Relaxed structures: R-3c Ba3W2O9(01-12) on I-42d CuGaS2(110)

1 cell of Ba3W2O9(01-12) on 2 of CuGaS2(110), with [01-1-1] along [1-10]; the film is strained by +3.6% and +0.9% in the plane and −1.6% along its normal. The learned potential PET-MAD placed the film on the substrate, for up to three pairs of terminations. DFT then relaxed up to 6 Å on each side of the interface, with the rest of the substrate held and the rest of the film rigid, and the same atoms of each slab alone.

The interface (24 Ba, 24 Cu, 24 Ga, 72 O, 48 S and 16 W atoms), relaxed in r2SCAN+rVV10:
208
Lattice="4.3727 6.0972 0 -8.5019 6.0972 0 0 0 57.6" pbc="T T F"
S -3.189 2.337 6.831
S -5.254 8.434 6.831
S -7.486 5.406 7.155
S -1.048 5.406 7.155
Cu -1.369 3.237 7.684
Ga -5.573 6.471 7.676
Ga 0.864 6.471 7.676
Cu -3.434 9.334 7.684
Cu -6.149 8.968 8.852
Cu 0.289 8.968 8.852
S -4.242 5.25 9.03
S 2.195 5.25 9.03
Ga -2.126 6.092 9.028
Ga 4.312 6.092 9.028
S 0.088 2.283 9.063
S -1.976 8.38 9.063
S -3.174 2.287 10.897
Ga -1.013 3.061 10.907
S -7.455 5.346 10.914
S -1.018 5.346 10.914
Cu -5.294 6.093 10.892
Cu 1.143 6.093 10.892
S -5.239 8.384 10.897
Ga -3.078 9.158 10.907
Cu 0 0 12.783
S 0.029 2.285 12.784
Ga -4.251 3.049 12.783
Ga 2.186 3.049 12.783
S -4.22 5.337 12.781
S 2.218 5.337 12.781
Cu -2.065 6.097 12.783
S -2.035 8.382 12.784
S -3.187 2.288 14.66
Cu -1.032 3.049 14.659
S -1.003 5.334 14.657
Ga -5.283 6.097 14.659
Ga 1.154 6.097 14.659
S -5.252 8.385 14.66
Cu -3.097 9.146 14.659
S -3.067 11.431 14.657
Ga 0 0 16.534
S 0.031 2.288 16.533
Cu -4.251 3.049 16.534
Cu 2.186 3.049 16.534
S -4.221 5.334 16.536
S 2.216 5.334 16.536
Ga -2.065 6.097 16.534
S -2.033 8.385 16.533
Ga -1.032 3.049 18.41
S -7.438 5.337 18.412
S -1.001 5.337 18.412
Cu -5.283 6.097 18.41
Cu 1.154 6.097 18.41
S -5.254 8.382 18.408
S 1.183 8.382 18.408
Ga -3.097 9.146 18.41
Cu 0 0 20.286
S 0.029 2.285 20.288
Ga -4.251 3.049 20.286
Ga 2.186 3.049 20.286
S -4.22 5.337 20.284
S 2.218 5.337 20.284
Cu -2.065 6.097 20.286
S -2.035 8.382 20.288
S -3.187 2.288 22.163
Cu -1.032 3.049 22.162
S -1.003 5.334 22.16
Ga -5.283 6.097 22.162
Ga 1.154 6.097 22.162
S -5.252 8.385 22.163
Cu -3.097 9.146 22.162
S -3.067 11.431 22.16
Ga -0.006 0.038 24.019
S -0.01 2.316 24.05
Cu 2.134 3.076 23.996
S -4.2 5.32 24.049
Ga -2.044 6.098 24.035
S -2.033 8.391 24.024
S 2.216 5.351 24.06
Cu 0.131 9.132 24.058
Ga -3.239 9.192 25.802
S -0.913 5.337 25.898
S -7.399 5.364 25.881
S -5.332 8.343 25.851
S 1.184 8.308 25.927
Ga -1.031 3.033 25.993
Cu -5.174 6.065 25.998
Cu 1.343 5.998 26.124
Cu -2.493 6.271 27.132
Cu 3.985 6.202 27.323
Ga -0.032 9.185 27.603
Ga 2.113 3.065 27.716
S -2.225 8.468 27.711
S -0.037 2.274 27.873
S -4.28 5.299 27.976
S 2.179 5.257 28.1
O -5.563 8.101 29.143
O 0.191 8.448 29.329
Ba -6.258 4.78 30.403
Ba -2.445 6.708 30.475
O -1.726 1.856 30.671
O 1.806 3.886 30.801
W -5.66 8.539 30.899
W 0.965 8.425 30.973
O -4.014 9.335 31.148
O -3.184 4.133 31.236
O -7.226 7.345 31.324
O 0.324 6.562 31.355
O -4.853 6.901 31.874
O -0.871 8.639 32.048
Ba -0.39 3.563 32.233
Ba 3.039 5.743 32.158
O -6.805 5.191 32.918
O -1.835 6.216 32.988
O 1.476 8.137 33.015
O -6.034 8.885 33.04
W -6.584 6.978 33.24
W -0.229 7.024 33.275
O 0.303 1.386 33.883
Ba -4.129 4.453 33.883
O 0.814 5.656 33.866
Ba -3.394 8.584 33.856
O -5.473 6.876 34.672
O -0.579 8.02 34.745
O -1.339 3.912 34.862
O -4.771 10.995 34.854
Ba 1.532 3.322 35.709
Ba 2.255 7.417 35.708
O -2.12 10.441 35.746
O -2.712 6.277 35.754
W -1.658 4.915 36.34
W -3.733 11.024 36.342
O -0.068 5.727 36.622
O -7.873 6.701 36.628
O -3.377 3.786 36.681
O -4.253 9.025 36.673
O -0.988 3.3 37.479
O 3.028 5.031 37.474
Ba -4.981 6.168 37.485
Ba -1.48 8.26 37.474
O -2.203 5.404 38.279
O 1.41 7.727 38.328
O -6.391 8.704 38.334
O -3.083 10.647 38.274
W -2.725 3.404 38.612
W -4.801 9.515 38.614
O -4.339 3.99 39.203
Ba 0.507 5.007 39.248
O -3.749 8.148 39.2
Ba -0.215 0.909 39.252
O -1.707 3.456 40.115
O -5.077 10.515 40.105
O -5.971 6.49 40.192
O -0.847 7.457 40.187
Ba -2.335 9.993 41.049
O 1.2 2.757 41.095
Ba -3.058 5.899 41.05
O 1.793 6.92 41.087
W -6.248 7.492 41.682
W 0.179 7.504 41.684
O -3.961 3.181 41.969
O -0.34 5.505 42.015
O -7.967 6.362 42.022
O -4.657 8.304 41.964
Ba -1.068 2.648 42.827
Ba 2.432 4.739 42.816
O -5.577 5.877 42.82
O -1.561 7.608 42.816
O 0.829 7.126 43.616
O -6.793 7.981 43.621
O -2.478 5.184 43.675
O -3.179 10.304 43.669
W -7.314 5.981 43.953
W -0.888 5.995 43.956
O -0.426 0.47 44.544
O 0.163 4.628 44.542
Ba -4.804 3.486 44.594
Ba -4.082 7.584 44.59
O -1.164 6.995 45.447
O -2.097 2.961 45.506
O -6.296 6.033 45.456
O -5.431 9.977 45.502
Ba 0.855 2.32 46.429
Ba 1.517 6.466 46.433
O -3.434 5.274 46.513
O -2.814 9.449 46.51
W -2.34 3.898 47.032
W -4.468 10.044 47.031
O -0.749 4.736 47.291
O -4.191 11.819 47.297
O -4.984 8.076 47.426
O 0.335 8.876 47.431
O -1.627 2.287 48.1
O 2.278 4.101 48.097
Ba -5.525 5.19 48.224
Ba -2.218 7.439 48.219
O -2.818 4.356 49.008
O -3.876 9.735 49.005
O 0.778 6.722 49.141
O -7.163 7.801 49.142
W -3.361 2.45 49.419
W -5.509 8.609 49.415
Ba -0.127 4.049 49.747
Ba 3.472 6.085 49.754
O -4.572 7.179 49.934
O -0.642 8.976 49.937
O -2.15 2.338 50.749
O 2.498 3.625 50.744

The strained slab of R-3c Ba3W2O9(01-12) alone (24 Ba, 72 O and 16 W atoms), relaxed in r2SCAN+rVV10:
112
Lattice="4.3727 6.0972 0 -8.5019 6.0972 0 0 0 34.56" pbc="T T F"
O -5.04 7.312 6.68
O -0.363 8.576 6.678
O -1.901 1.934 7.461
O 2.043 3.729 7.462
Ba -5.986 4.839 7.671
Ba -2.402 6.887 7.671
W -5.535 8.411 8.016
W 0.836 8.459 8.014
O -3.313 4.185 8.313
O -3.877 9.201 8.314
O 0.29 6.558 8.432
O -7.161 7.287 8.431
Ba -0.334 3.495 9.233
Ba 3.011 5.712 9.234
O -4.821 6.801 9.334
O -0.915 8.625 9.331
O 1.512 8.138 10.003
O -6.053 8.947 10.005
O -6.862 5.197 10.137
O -1.787 6.181 10.14
W -6.571 6.97 10.399
W -0.197 7.019 10.4
O 0.279 1.471 10.917
O 0.894 5.643 10.92
Ba -4.062 4.452 11.015
Ba -3.388 8.588 11.02
O -5.61 7.036 11.928
O -0.44 7.957 11.925
O -1.342 3.93 11.983
O -4.762 11.004 11.983
Ba 1.54 3.331 12.839
Ba 2.263 7.426 12.839
O -2.704 6.286 12.884
O -2.111 10.45 12.876
W -1.65 4.924 13.471
W -3.725 11.033 13.473
O -3.369 3.795 13.812
O -0.059 5.736 13.753
O -7.865 6.71 13.759
O -4.244 9.034 13.804
O -0.98 3.309 14.61
O 3.037 5.04 14.605
Ba -4.973 6.177 14.616
Ba -1.472 8.269 14.605
O -2.195 5.413 15.41
O -3.075 10.655 15.405
O 1.419 7.736 15.459
O -6.382 8.713 15.465
W -2.717 3.413 15.743
W -4.792 9.524 15.745
O -4.33 3.999 16.334
O -3.741 8.157 16.331
Ba -0.206 0.918 16.384
Ba 0.516 5.016 16.379
O -1.699 3.465 17.246
O -5.068 10.524 17.236
O -5.963 6.499 17.323
O -0.839 7.465 17.318
O 1.209 2.766 18.226
Ba -3.049 5.908 18.181
O 1.801 6.929 18.218
Ba -2.326 10.002 18.18
W -6.239 7.501 18.813
W 0.188 7.513 18.814
O -3.952 3.19 19.101
O -0.332 5.514 19.146
O -4.649 8.313 19.095
O -7.958 6.371 19.153
Ba 2.441 4.748 19.947
O -1.553 7.617 19.947
Ba -1.06 2.657 19.957
O -5.569 5.886 19.951
O 0.838 7.135 20.747
O -2.47 5.192 20.806
O -6.784 7.99 20.752
O -3.171 10.313 20.8
W -7.306 5.99 21.084
W -0.879 6.004 21.087
O -0.418 0.479 21.675
Ba -4.796 3.495 21.725
O 0.172 4.637 21.673
Ba -4.074 7.593 21.721
O -2.088 2.969 22.637
O -6.288 6.042 22.587
O -1.156 7.004 22.577
O -5.422 9.986 22.633
Ba 0.864 2.329 23.56
O -3.425 5.282 23.644
Ba 1.525 6.475 23.564
O -2.806 9.458 23.641
W -2.332 3.907 24.162
W -4.46 10.053 24.162
O -0.74 4.745 24.422
O -4.183 11.828 24.428
O -4.976 8.085 24.557
O 0.343 8.885 24.562
O -1.618 2.296 25.231
O 2.287 4.11 25.228
Ba -2.21 7.448 25.35
Ba -5.517 5.199 25.355
O -2.809 4.365 26.139
O -3.868 9.744 26.136
O 0.786 6.731 26.272
O -7.154 7.81 26.273
W -3.352 2.459 26.55
W -5.501 8.618 26.546
Ba -0.118 4.058 26.878
Ba 3.481 6.094 26.885
O -4.564 7.188 27.065
O -0.633 8.985 27.067
O -2.142 2.347 27.88
O 2.506 3.634 27.875
